Relaxed surfaces of SrTa2N4 (Cmcm)

Miller indices refer to the conventional cell with roughly a = 3.2 Å, b = 10.6 Å, c = 10.7 Å. A slab's termination, or an adsorbate's site, needn't be the most stable one. Unless it was free, the lattice is the bulk crystal's, which may come from another functional.

A (110) slab (32 N, 8 Sr and 16 Ta atoms), relaxed in r2SCAN+rVV10 with the first 22 atoms held:
56
Lattice="5.4738 0 0 0 10.626 0 0 0 26.9305" pbc="T T F"
N 1.122 1.105 11.203
N 1.122 4.208 11.203
Sr 2.582 7.97 11.638
N 3.689 0 11.967
N 3.689 5.313 11.967
Sr 4.796 2.657 12.297
N 0.782 6.418 12.732
N 0.782 9.521 12.732
Ta 1.884 0.782 13.06
Ta 1.884 4.531 13.06
N 2.485 2.657 13.239
N 4.001 7.97 13.691
Ta 4.602 6.095 13.87
Ta 4.602 9.844 13.87
N 0.23 1.105 14.198
N 0.23 4.208 14.198
Sr 1.689 7.97 14.633
N 2.797 0 14.963
N 2.797 5.313 14.963
Sr 3.904 2.657 15.293
N 5.363 6.418 15.728
N 5.363 9.521 15.728
N 0.721 7.97 7.449
N 1.801 0.83 8.095
N 1.801 4.483 8.095
Ta 0.727 6.098 8.227
Ta 0.727 9.841 8.227
Sr 3.456 7.97 8.448
Sr 0.125 2.657 8.818
N 4.547 5.456 9.08
N 4.547 10.483 9.08
Ta 2.708 0.775 9.836
Ta 2.708 4.538 9.836
N 1.67 6.487 9.808
N 1.67 9.452 9.808
N 3.345 2.657 9.962
N 4.838 7.97 10.678
Ta 5.358 6.072 11.009
Ta 5.358 9.867 11.009
Ta 1.127 0.759 15.921
Ta 1.127 4.554 15.921
N 1.648 2.657 16.253
N 3.141 7.97 16.969
N 4.815 1.174 17.123
N 4.815 4.139 17.123
Ta 3.778 6.088 17.094
Ta 3.778 9.851 17.094
N 1.938 0.143 17.851
N 1.938 5.17 17.851
Sr 0.886 7.97 18.112
Sr 3.029 2.657 18.483
Ta 0.285 0.785 18.704
Ta 0.285 4.528 18.704
N 4.684 6.143 18.836
N 4.684 9.796 18.836
N 0.291 2.657 19.482

A (130) slab (40 N, 10 Sr and 20 Ta atoms), relaxed in r2SCAN+rVV10 with the first 22 atoms held:
70
Lattice="7.0357 0 0 0 10.626 0 0 0 26.2621" pbc="T T F"
N 1.66 1.105 11.346
N 1.66 4.208 11.346
N 4.109 2.657 11.439
Sr 6.602 2.657 11.571
Sr 2.796 7.97 12.361
N 5.288 7.97 12.493
N 0.701 6.418 12.585
N 0.701 9.521 12.585
Ta 5.756 6.095 12.911
Ta 5.756 9.844 12.911
N 3.657 0 13.131
N 3.657 5.313 13.131
Ta 1.558 0.782 13.351
Ta 1.558 4.531 13.351
N 6.613 1.105 13.677
N 6.613 4.208 13.677
N 2.026 2.657 13.769
Sr 4.519 2.657 13.901
Sr 0.713 7.97 14.692
N 3.205 7.97 14.823
N 5.654 6.418 14.916
N 5.654 9.521 14.916
Sr 6.974 7.97 7.538
N 2.449 7.97 7.688
N 4.904 6.249 7.954
N 4.904 9.69 7.954
Ta 2.944 6.154 8.375
Ta 2.944 9.785 8.375
N 0.734 5.355 8.624
N 0.734 10.584 8.624
N 6.151 2.657 8.681
Ta 5.732 0.658 8.827
Sr 1.684 2.657 8.755
Ta 5.732 4.655 8.827
N 3.659 1.098 9.042
N 3.659 4.215 9.042
Sr 4.958 7.97 10.026
N 0.35 7.97 10.114
N 2.828 6.493 10.255
N 2.828 9.446 10.255
Ta 0.801 6.105 10.544
Ta 0.801 9.834 10.544
N 5.764 0.04 10.764
N 5.764 5.273 10.764
Ta 3.573 0.847 10.992
Ta 3.573 4.466 10.992
Ta 3.741 6.16 15.271
Ta 3.741 9.779 15.271
N 1.551 5.353 15.498
N 1.551 10.586 15.498
Ta 6.514 0.792 15.719
Ta 6.514 4.521 15.719
N 4.486 1.18 16.007
N 4.486 4.133 16.007
N 6.964 2.657 16.148
Sr 2.357 2.657 16.236
N 3.655 6.411 17.22
N 3.655 9.528 17.22
Ta 1.582 5.971 17.435
Ta 1.582 9.968 17.435
Sr 5.63 7.97 17.507
N 6.58 0.042 17.638
N 6.58 5.271 17.638
N 1.163 7.97 17.581
Ta 4.371 0.841 17.887
Ta 4.371 4.472 17.887
N 2.41 0.936 18.308
N 2.41 4.377 18.308
N 4.866 2.657 18.574
Sr 0.34 2.657 18.724

A (111) slab (64 N, 16 Sr and 32 Ta atoms), relaxed in r2SCAN+rVV10 with the first 42 atoms held:
112
Lattice="10.9476 0 0 0.8924 11.0402 0 0 0 26.9327" pbc="T T F"
N 5.786 7.203 11.521
N 11.259 7.203 11.521
Sr 0.215 1.655 11.621
Sr 5.689 1.655 11.621
Ta 3.668 10.684 11.847
Ta 9.142 10.684 11.847
N 4.581 4.301 12.025
N 10.055 4.301 12.025
Ta 0.913 8.958 12.202
Ta 6.387 8.958 12.202
Sr 3.474 6.947 12.428
Sr 8.948 6.947 12.428
N 3.377 1.399 12.528
N 8.851 1.399 12.528
Ta 2.776 3.252 12.864
Ta 8.25 3.252 12.864
N 2.015 10.686 13.03
N 7.488 10.686 13.03
N 1.674 5.157 13.061
N 7.148 5.157 13.061
N 4.581 9.415 13.466
N 10.055 9.415 13.466
N 1.122 2.632 13.872
N 6.596 2.632 13.872
N 1.674 8.143 13.902
N 7.148 8.143 13.902
Ta 5.494 4.538 14.068
Ta 10.968 4.538 14.068
N 4.893 6.39 14.404
N 10.367 6.39 14.404
Sr 4.796 0.842 14.505
Sr 10.27 0.842 14.505
Ta 2.776 9.871 14.73
Ta 8.25 9.871 14.73
N 3.689 3.488 14.908
N 9.163 3.488 14.908
Ta 5.494 8.145 15.085
Ta 10.968 8.145 15.085
Sr 2.582 6.134 15.311
Sr 8.055 6.134 15.311
N 2.485 0.586 15.411
N 7.958 0.586 15.411
N 2.706 4.409 8.022
N 8.226 4.55 8.032
N 0.035 0.021 8.141
N 3.808 10.061 8.056
N 9.042 9.97 8.238
Sr 0.947 2.443 8.312
N 1.633 7.927 8.306
N 6.888 7.989 8.424
Sr 6.777 2.532 8.506
Ta 1.676 5.969 8.598
Ta 7.095 6.03 8.639
Ta 2.092 9.764 8.953
Ta 9.332 0.207 9.131
Ta 3.698 0.346 9.21
N 4.361 2.228 9.166
N 9.537 2.264 9.289
N 5.465 5.137 9.286
N 10.961 5.151 9.282
Sr 4.467 7.811 9.309
Sr 10.043 7.798 9.256
Ta 7.494 9.663 9.351
Ta 3.646 4.059 9.677
Ta 9.142 4.163 9.728
N 2.086 0.531 10.138
N 7.399 0.462 10.236
N 2.616 5.943 10.22
N 8.064 5.985 10.251
N 5.521 10.257 10.567
N 10.862 10.213 10.731
N 2.046 3.43 10.951
N 7.473 3.473 10.976
N 8.112 8.884 10.984
N 2.566 9.023 10.969
Ta 6.266 5.231 11.307
Ta 0.809 5.275 11.298
Ta 1.988 2.514 15.635
Ta 7.478 2.558 15.626
N 6.524 9.945 15.949
N 6.271 4.316 15.957
N 0.75 4.359 15.982
N 1.123 9.806 15.963
N 3.775 8.616 16.202
N 9.115 8.573 16.365
N 0.18 1.846 16.713
N 5.681 1.804 16.681
N 6.345 7.327 16.697
N 0.711 7.259 16.794
Ta 4.602 3.626 17.205
Ta 10.098 3.73 17.256
N 8.279 2.652 17.647
N 4.207 5.525 17.644
Ta 7.143 9.167 17.582
Sr 10.17 11.018 17.623
N 2.783 2.638 17.651
Ta 10.046 7.443 17.723
Sr 4.593 11.031 17.676
N 9.383 5.561 17.767
Ta 4.412 7.582 17.802
Ta 1.597 9.065 17.98
Ta 1.121 1.82 18.335
Ta 6.649 1.759 18.294
Sr 6.967 5.257 18.427
N 7.748 10.84 18.509
Sr 1.85 5.346 18.621
N 2.056 10.902 18.626
N 5.595 8.86 18.695
N 2.761 7.768 18.792
N 5.518 3.239 18.901
N 11.038 3.38 18.911
N 10.828 8.768 18.876

A (110) slab (48 N, 12 Sr and 24 Ta atoms), relaxed in r2SCAN+rVV10 with the first 28 atoms held:
84
Lattice="5.4738 0 0 0 10.626 0 0 0 32.9216" pbc="T T F"
N 4.001 7.97 13.691
Ta 4.602 6.095 13.87
Ta 4.602 9.844 13.87
N 0.23 1.105 14.198
N 0.23 4.208 14.198
Sr 1.689 7.97 14.633
N 2.797 0 14.963
N 2.797 5.313 14.963
Sr 3.904 2.657 15.293
N 5.363 6.418 15.728
N 5.363 9.521 15.728
Ta 0.991 0.782 16.056
Ta 0.991 4.531 16.056
N 1.592 2.657 16.235
N 3.108 7.97 16.687
Ta 3.709 6.095 16.866
Ta 3.709 9.844 16.866
N 4.811 1.105 17.194
N 4.811 4.208 17.194
Sr 0.797 7.97 17.629
N 1.904 0 17.959
N 1.904 5.313 17.959
Sr 3.012 2.657 18.288
N 4.471 6.418 18.723
N 4.471 9.521 18.723
Ta 0.099 0.782 19.051
Ta 0.099 4.531 19.051
N 0.7 2.657 19.231
N 0.645 7.97 7.393
N 1.754 0.803 7.998
N 1.754 4.51 7.998
Ta 0.674 6.121 8.191
Ta 0.674 9.818 8.191
Sr 3.411 7.97 8.425
Sr 0.103 2.657 8.681
N 4.501 5.464 9.046
N 4.501 10.475 9.046
Ta 2.69 0.755 9.709
Ta 2.69 4.558 9.709
N 1.655 6.493 9.747
N 1.655 9.446 9.747
N 3.302 2.657 9.833
N 4.82 7.97 10.645
Ta 5.337 6.082 11.015
Ta 5.337 9.857 11.015
N 1.114 1.061 11.106
N 1.114 4.252 11.106
Sr 2.534 7.97 11.631
N 3.691 5.341 11.983
N 3.691 10.598 11.983
Sr 4.759 2.657 12.064
N 0.781 6.431 12.732
N 0.781 9.508 12.732
Ta 1.861 0.805 12.973
Ta 1.861 4.508 12.973
N 2.507 2.657 13.145
N 2.194 7.97 19.777
Ta 2.84 6.118 19.949
Ta 2.84 9.821 19.949
N 3.92 1.118 20.19
N 3.92 4.195 20.19
N 1.009 0.028 20.938
N 1.009 5.285 20.938
Sr 5.415 7.97 20.858
Sr 2.167 2.657 21.291
N 3.587 6.374 21.816
N 3.587 9.565 21.816
Ta 4.837 0.769 21.907
Ta 4.837 4.544 21.907
N 5.355 2.657 22.277
N 1.399 7.97 23.088
N 3.046 1.18 23.174
N 3.046 4.133 23.174
Ta 2.01 6.068 23.213
Ta 2.01 9.871 23.213
N 0.2 0.151 23.876
N 0.2 5.162 23.876
Sr 4.598 7.97 24.24
Sr 1.29 2.657 24.496
Ta 4.027 0.808 24.73
Ta 4.027 4.505 24.73
N 2.947 6.116 24.924
N 2.947 9.823 24.924
N 4.055 2.657 25.529

A (130) slab (64 N, 16 Sr and 32 Ta atoms), relaxed in r2SCAN+rVV10 with the first 40 atoms held:
112
Lattice="7.0357 0 0 0 10.626 0 0 0 33.2537" pbc="T T F"
Ta 1.558 0.782 13.351
Ta 1.558 4.531 13.351
N 6.613 1.105 13.677
N 6.613 4.208 13.677
N 2.026 2.657 13.769
Sr 4.519 2.657 13.901
Sr 0.713 7.97 14.692
N 3.205 7.97 14.823
N 5.654 6.418 14.916
N 5.654 9.521 14.916
Ta 3.673 6.095 15.241
Ta 3.673 9.844 15.241
N 1.574 0 15.462
N 1.574 5.313 15.462
Ta 6.511 0.782 15.682
Ta 6.511 4.531 15.682
N 4.53 1.105 16.007
N 4.53 4.208 16.007
N 6.979 2.657 16.1
Sr 2.436 2.657 16.232
Sr 5.666 7.97 17.022
N 3.571 6.418 17.246
N 1.123 7.97 17.154
N 3.571 9.521 17.246
Ta 1.59 6.095 17.572
Ta 1.59 9.844 17.572
N 6.527 0 17.792
N 6.527 5.313 17.792
Ta 4.428 0.782 18.012
Ta 4.428 4.531 18.012
N 2.447 1.105 18.338
N 2.447 4.208 18.338
N 4.896 2.657 18.43
Sr 0.353 2.657 18.562
Sr 3.583 7.97 19.353
N 6.075 7.97 19.484
N 1.488 6.418 19.577
N 1.488 9.521 19.577
Ta 6.543 6.095 19.902
Ta 6.543 9.844 19.902
Sr 6.976 7.97 7.543
N 2.446 7.97 7.71
N 4.896 6.236 7.939
N 4.896 9.703 7.939
Ta 2.926 6.151 8.388
Ta 2.926 9.788 8.388
Sr 1.701 2.657 8.636
N 6.166 2.657 8.644
N 0.748 5.36 8.608
N 0.748 10.579 8.608
Ta 5.76 0.645 8.798
Ta 5.76 4.668 8.798
N 3.656 1.115 9.037
N 3.656 4.198 9.037
Sr 4.959 7.97 10.024
N 0.361 7.97 10.127
N 2.838 6.479 10.267
N 2.838 9.46 10.267
Ta 0.789 6.101 10.57
Ta 0.789 9.838 10.57
N 5.778 0.044 10.734
N 5.778 5.269 10.734
Ta 3.583 0.879 10.961
Ta 3.583 4.434 10.961
N 1.667 1.105 11.334
N 1.667 4.208 11.334
Sr 6.685 2.657 11.433
N 4.216 2.657 11.469
Sr 2.805 7.97 12.379
N 5.295 7.97 12.483
N 0.682 6.403 12.597
N 0.682 9.536 12.597
Ta 5.736 6.088 12.946
Ta 5.736 9.851 12.946
N 3.651 5.323 13.164
N 3.651 10.616 13.164
N 4.45 0.01 20.089
N 4.45 5.303 20.089
Ta 2.366 0.775 20.307
Ta 2.366 4.538 20.307
N 0.383 1.09 20.657
N 0.383 4.223 20.657
N 2.806 2.657 20.771
Sr 5.296 2.657 20.874
Sr 1.417 7.97 21.821
N 3.886 7.97 21.785
N 6.434 6.418 21.92
N 6.434 9.521 21.92
Ta 4.518 6.192 22.293
Ta 4.518 9.747 22.293
N 2.323 5.357 22.52
N 2.323 10.582 22.52
Ta 0.276 0.788 22.684
Ta 0.276 4.525 22.684
N 5.263 1.166 22.987
N 5.263 4.147 22.987
N 0.705 2.657 23.126
Sr 3.142 2.657 23.23
N 4.445 6.428 24.217
N 4.445 9.511 24.217
Ta 2.342 5.958 24.456
Ta 2.342 9.981 24.456
N 0.317 0.047 24.645
N 0.317 5.266 24.645
N 1.935 7.97 24.61
Sr 6.401 7.97 24.618
Ta 5.175 0.838 24.866
Ta 5.175 4.475 24.866
N 3.205 0.923 25.314
N 3.205 4.39 25.314
N 5.655 2.657 25.543
Sr 1.126 2.657 25.711
